Relaxed crystal structures

CuAlCOCl4 (P-1), relaxed in r2SCAN+rVV10:
{"group": "P-1", "cell": {"a": 6.889, "b": 6.664, "c": 8.443, "alpha": 69.93, "beta": 84.7, "gamma": 86.11}, "sites": [["Cu", "2i", 0.2421, 0.0265, 0.2256], ["Al", "2i", 0.2498, 0.214, 0.7612], ["C", "2i", 0.264, 0.294, 0.2265], ["O", "2i", 0.2859, 0.4562, 0.2359], ["Cl", "2i", 0.0196, 0.1814, 0.6139], ["Cl", "2i", 0.211, 0.4964, 0.8212], ["Cl", "2i", 0.2569, 0.9265, 0.9846], ["Cl", "2i", 0.4824, 0.7912, 0.3926]]}

AlCl2 (Pnna), relaxed in r2SCAN+rVV10:
{"group": "Pnna", "cell": {"a": 7.354, "b": 9.413, "c": 9.492}, "sites": [["Al", "4d", 0.6334, 0.25, 0.25], ["Al", "4c", 0.25, 0, 0.1892], ["Cl", "8e", 0.3323, 0.1772, 0.0598], ["Cl", "8e", 0.0163, 0.0454, 0.3162]]}

Al12O17 (Cmcm), relaxed in r2SCAN+rVV10:
{"group": "Cmcm", "cell": {"a": 5.583, "b": 9.705, "c": 22.662}, "sites": [["Al", "4a", 0, 0, 0], ["Al", "4c", 0, 0.4222, 0.25], ["Al", "8f", 0, 0.1666, 0.1071], ["Al", "8f", 0, 0.3322, 0.6748], ["Al", "8f", 0, 0.3337, 0.5248], ["Al", "16h", 0.2497, 0.4151, 0.1056], ["O", "4c", 0, 0.62, 0.25], ["O", "8f", 0, 0.0012, 0.6407], ["O", "8f", 0, 0.1572, 0.5489], ["O", "8f", 0, 0.3328, 0.0553], ["O", "8f", 0, 0.4968, 0.1452], ["O", "16h", 0.2362, 0.0775, 0.0496], ["O", "16h", 0.25, 0.2499, 0.644]]}

Al16O23 (C2), relaxed in r2SCAN+rVV10:
{"group": "C2", "cell": {"a": 10.211, "b": 9.514, "c": 6.979, "beta": 96.02}, "sites": [["Al", "4c", 0.102, 0, 0.3982], ["Al", "4c", 0.102, 0.5001, 0.8984], ["Al", "4c", 0.102, 0.9993, 0.8979], ["Al", "4c", 0.1028, 0.5023, 0.3972], ["Al", "4c", 0.1385, 0.2545, 0.5965], ["Al", "4c", 0.1479, 0.2498, 0.1011], ["Al", "4c", 0.1491, 0.7497, 0.1042], ["Al", "4c", 0.1494, 0.7498, 0.6003], ["O", "2a", 0, 0.1526, 0], ["O", "2a", 0, 0.6529, 0], ["O", "2b", 0, 0.8463, 0.5], ["O", "4c", 0.0765, 0.076, 0.6529], ["O", "4c", 0.0763, 0.4231, 0.1544], ["O", "4c", 0.0763, 0.575, 0.6524], ["O", "4c", 0.0771, 0.9231, 0.1534], ["O", "4c", 0.1721, 0.3267, 0.8459], ["O", "4c", 0.1729, 0.1731, 0.3455], ["O", "4c", 0.174, 0.6743, 0.3482], ["O", "4c", 0.1736, 0.8259, 0.8467], ["O", "4c", 0.2489, 0.4036, 0.4989], ["O", "4c", 0.25, 0.0965, 0.9993]]}

Al16O23 (P1), relaxed in r2SCAN:
{"group": "P1", "cell": {"a": 7.343, "b": 11.637, "c": 8.072, "alpha": 43.88, "beta": 73.03, "gamma": 53.54}, "sites": [["Al", "1a", 0.181, 0.0346, 0.795], ["Al", "1a", 0.2007, 0.258, 0.8313], ["Al", "1a", 0.1828, 0.5314, 0.7954], ["Al", "1a", 0.1828, 0.7832, 0.794], ["Al", "1a", 0.8191, 0.2151, 0.2033], ["Al", "1a", 0.8203, 0.4646, 0.2031], ["Al", "1a", 0.8258, 0.7104, 0.2074], ["Al", "1a", 0.8232, 0.963, 0.204], ["Al", "1a", 0.6856, 0.15, 0.6832], ["Al", "1a", 0.6882, 0.3997, 0.6831], ["Al", "1a", 0.6891, 0.6495, 0.6806], ["Al", "1a", 0.6862, 0.8999, 0.6835], ["Al", "1a", 0.3164, 0.0983, 0.3159], ["Al", "1a", 0.3175, 0.3449, 0.3213], ["Al", "1a", 0.3186, 0.5928, 0.3213], ["Al", "1a", 0.3168, 0.846, 0.3157], ["O", "1a", 0.3236, 0.3237, 0.1097], ["O", "1a", 0.3226, 0.5729, 0.1094], ["O", "1a", 0.3232, 0.822, 0.109], ["O", "1a", 0.6819, 0.1728, 0.8911], ["O", "1a", 0.6773, 0.4256, 0.8895], ["O", "1a", 0.6803, 0.6738, 0.8886], ["O", "1a", 0.6836, 0.9206, 0.8933], ["O", "1a", 0.9923, -0.0006, 0.2559], ["O", "1a", 0.9917, 0.2488, 0.2556], ["O", "1a", 0.9927, 0.4966, 0.2583], ["O", "1a", 0.9942, 0.7471, 0.2588], ["O", "1a", 0.0132, 0.2484, 0.7456], ["O", "1a", 0.0141, 0.4939, 0.7454], ["O", "1a", 0.0119, 0.7484, 0.7407], ["O", "1a", 0.0119, 0.9988, 0.7414], ["O", "1a", 0.6553, 0.1609, 0.4337], ["O", "1a", 0.6558, 0.4115, 0.4331], ["O", "1a", 0.6524, 0.6663, 0.4288], ["O", "1a", 0.6531, 0.9132, 0.4286], ["O", "1a", 0.3495, 0.0835, 0.5677], ["O", "1a", 0.3502, 0.3308, 0.5728], ["O", "1a", 0.3499, 0.5845, 0.567], ["O", "1a", 0.3467, 0.8395, 0.5587]]}

Al16O23 (P1), relaxed in r2SCAN+rVV10:
{"group": "P1", "cell": {"a": 7.711, "b": 7.673, "c": 7.674, "alpha": 109.39, "beta": 109.66, "gamma": 109.75}, "sites": [["Al", "1a", 0.5, 0.5, 0.5], ["Al", "1a", 0.4942, -0.0082, -0.0027], ["Al", "1a", -0.0062, 0.4883, -0.0046], ["Al", "1a", -0.0053, -0.008, 0.4969], ["Al", "1a", 0.2438, 0.7067, 0.46], ["Al", "1a", 0.4576, 0.243, 0.7093], ["Al", "1a", 0.708, 0.4542, 0.2467], ["Al", "1a", 0.7429, 0.2782, 0.5341], ["Al", "1a", 0.5333, 0.7411, 0.2856], ["Al", "1a", 0.2834, 0.5309, 0.748], ["Al", "1a", 0.7455, 0.7793, 0.0354], ["Al", "1a", 0.0332, 0.7418, 0.785], ["Al", "1a", 0.7665, 0.0116, 0.7342], ["Al", "1a", 0.2422, 0.204, 0.9581], ["Al", "1a", 0.9581, 0.2424, 0.2069], ["Al", "1a", 0.2077, 0.9562, 0.2477], ["O", "1a", 0.545, 0.5383, 0.7732], ["O", "1a", 0.7718, 0.5399, 0.5413], ["O", "1a", 0.4493, 0.2193, 0.448], ["O", "1a", 0.4465, 0.45, 0.2233], ["O", "1a", 0.2253, 0.449, 0.4523], ["O", "1a", 0.7163, 0.9839, 0.9442], ["O", "1a", 0.9477, 0.7181, 0.9953], ["O", "1a", 0.9925, 0.9416, 0.7215], ["O", "1a", 0.2693, -0.0043, 0.0466], ["O", "1a", 0.0405, 0.2616, -0.0017], ["O", "1a", -0.0016, 0.0432, 0.2706], ["O", "1a", 0.7694, 0.7161, 0.2651], ["O", "1a", 0.2638, 0.7659, 0.7215], ["O", "1a", 0.7177, 0.2607, 0.7689], ["O", "1a", 0.2209, 0.2682, 0.7264], ["O", "1a", 0.7253, 0.2171, 0.272], ["O", "1a", 0.2741, 0.7222, 0.2288], ["O", "1a", 0.9495, 0.495, 0.2265], ["O", "1a", 0.2225, 0.9474, 0.4991], ["O", "1a", 0.4978, 0.2234, 0.9526], ["O", "1a", 0.0405, 0.4878, 0.7676], ["O", "1a", 0.7614, 0.0331, 0.4911], ["O", "1a", 0.4899, 0.7608, 0.0424]]}

Al8O7Cl8 (Cmm2), relaxed in r2SCAN+rVV10:
{"group": "Cmm2", "cell": {"a": 7.113, "b": 12.649, "c": 7.807}, "sites": [["Al", "4e", 0, 0.1288, 0.1109], ["Al", "4e", 0, 0.3782, 0.1], ["Al", "4d", 0.2324, 0, 0.8961], ["Al", "4c", 0.25, 0.25, 0.8884], ["O", "2b", 0, 0.5, 0.949], ["O", "4e", 0, 0.2536, 0.9496], ["O", "8f", 0.2458, 0.1244, 0.0483], ["Cl", "2a", 0, 0, 0.3175], ["Cl", "2b", 0, 0.5, 0.3182], ["Cl", "4e", 0, 0.2526, 0.3194], ["Cl", "8f", 0.2474, 0.1249, 0.6784]]}

Al8O7Cl8 (Cmm2), relaxed in rev-vdW-DF2:
{"group": "Cmm2", "cell": {"a": 7.137, "b": 12.759, "c": 7.856}, "sites": [["Al", "4e", 0, 0.1307, 0.1115], ["Al", "4e", 0, 0.3792, 0.0965], ["Al", "4d", 0.2282, 0, 0.8923], ["Al", "4c", 0.25, 0.25, 0.8838], ["O", "2b", 0, 0.5, 0.9458], ["O", "4e", 0, 0.2544, 0.9472], ["O", "8f", 0.2447, 0.1243, 0.0455], ["Cl", "2a", 0, 0, 0.3146], ["Cl", "2b", 0, 0.5, 0.3155], ["Cl", "4e", 0, 0.2536, 0.318], ["Cl", "8f", 0.2474, 0.1251, 0.6746]]}

Al8O7Cl8 (Pmm2), relaxed in r2SCAN+rVV10:
{"group": "Pmm2", "cell": {"a": 14.191, "b": 3.155, "c": 7.821}, "sites": [["Al", "1b", 0, 0.5, 0.15], ["Al", "2f", 0.2482, 0.5, 0.1279], ["Al", "1d", 0.5, 0.5, 0.1224], ["Al", "2e", 0.1128, 0, 0.9246], ["Al", "2e", 0.3718, 0, 0.9136], ["O", "2e", 0.2442, 0, 0.9753], ["O", "1c", 0.5, 0, 0.9681], ["O", "2f", 0.1203, 0.5, 0.0819], ["O", "2f", 0.3734, 0.5, 0.0676], ["Cl", "1a", 0, 0, 0.3579], ["Cl", "2e", 0.2501, 0, 0.3427], ["Cl", "1c", 0.5, 0, 0.3364], ["Cl", "2f", 0.1203, 0.5, 0.7103], ["Cl", "2f", 0.3715, 0.5, 0.7006]]}

Al8O7Cl8 (P-1), relaxed in r2SCAN+rVV10:
{"group": "P-1", "cell": {"a": 7.125, "b": 12.635, "c": 7.802, "alpha": 90.19, "beta": 89.98, "gamma": 89.7}, "sites": [["Al", "2i", 0.8953, 0.0614, 0.0985], ["Al", "2i", 0.8771, 0.3115, 0.1055], ["Al", "2i", 0.8738, 0.5613, 0.1063], ["Al", "2i", 0.8724, 0.8079, 0.1168], ["Al", "2i", 0.3665, 0.0615, 0.1009], ["Al", "2i", 0.3764, 0.3126, 0.1072], ["Al", "2i", 0.3749, 0.5633, 0.1081], ["Al", "2i", 0.3718, 0.8155, 0.1063], ["O", "2i", 0.8814, 0.1889, 0.947], ["O", "2i", 0.8749, 0.4375, 0.9497], ["O", "2i", 0.8725, 0.6856, 0.9539], ["O", "2i", 0.3682, 0.9388, 0.9529], ["O", "2i", 0.374, 0.185, 0.9488], ["O", "2i", 0.3764, 0.4376, 0.9501], ["O", "2i", 0.374, 0.6897, 0.952], ["Cl", "2i", 0.8733, 0.9366, 0.3186], ["Cl", "2i", 0.8818, 0.1865, 0.3167], ["Cl", "2i", 0.8748, 0.4363, 0.3193], ["Cl", "2i", 0.8719, 0.6845, 0.3255], ["Cl", "2i", 0.372, 0.9389, 0.3213], ["Cl", "2i", 0.377, 0.1877, 0.3176], ["Cl", "2i", 0.3758, 0.4381, 0.3204], ["Cl", "2i", 0.3742, 0.6891, 0.3204]]}

Al8O7Cl8 (P21/m), relaxed in r2SCAN+rVV10:
{"group": "P2_1/m", "cell": {"a": 28.147, "b": 3.158, "c": 7.84, "beta": 89.9}, "sites": [["Al", "2e", 0.9796, 0.25, 0.1213], ["Al", "2e", 0.0829, 0.25, 0.1067], ["Al", "2e", 0.2117, 0.25, 0.1053], ["Al", "2e", 0.3399, 0.25, 0.1055], ["Al", "2e", 0.468, 0.25, 0.1052], ["Al", "2e", 0.596, 0.25, 0.1048], ["Al", "2e", 0.724, 0.25, 0.1044], ["Al", "2e", 0.8521, 0.25, 0.1042], ["O", "2e", 0.0827, 0.75, 0.9523], ["O", "2e", 0.2118, 0.75, 0.9521], ["O", "2e", 0.34, 0.75, 0.9514], ["O", "2e", 0.468, 0.75, 0.951], ["O", "2e", 0.596, 0.75, 0.9506], ["O", "2e", 0.7241, 0.75, 0.9506], ["O", "2e", 0.8527, 0.75, 0.9527], ["Cl", "2e", 0.9702, 0.75, 0.328], ["Cl", "2e", 0.089, 0.75, 0.3211], ["Cl", "2e", 0.2122, 0.75, 0.3182], ["Cl", "2e", 0.3399, 0.75, 0.3185], ["Cl", "2e", 0.4679, 0.75, 0.3182], ["Cl", "2e", 0.5959, 0.75, 0.3178], ["Cl", "2e", 0.7239, 0.75, 0.3175], ["Cl", "2e", 0.8506, 0.75, 0.3175]]}
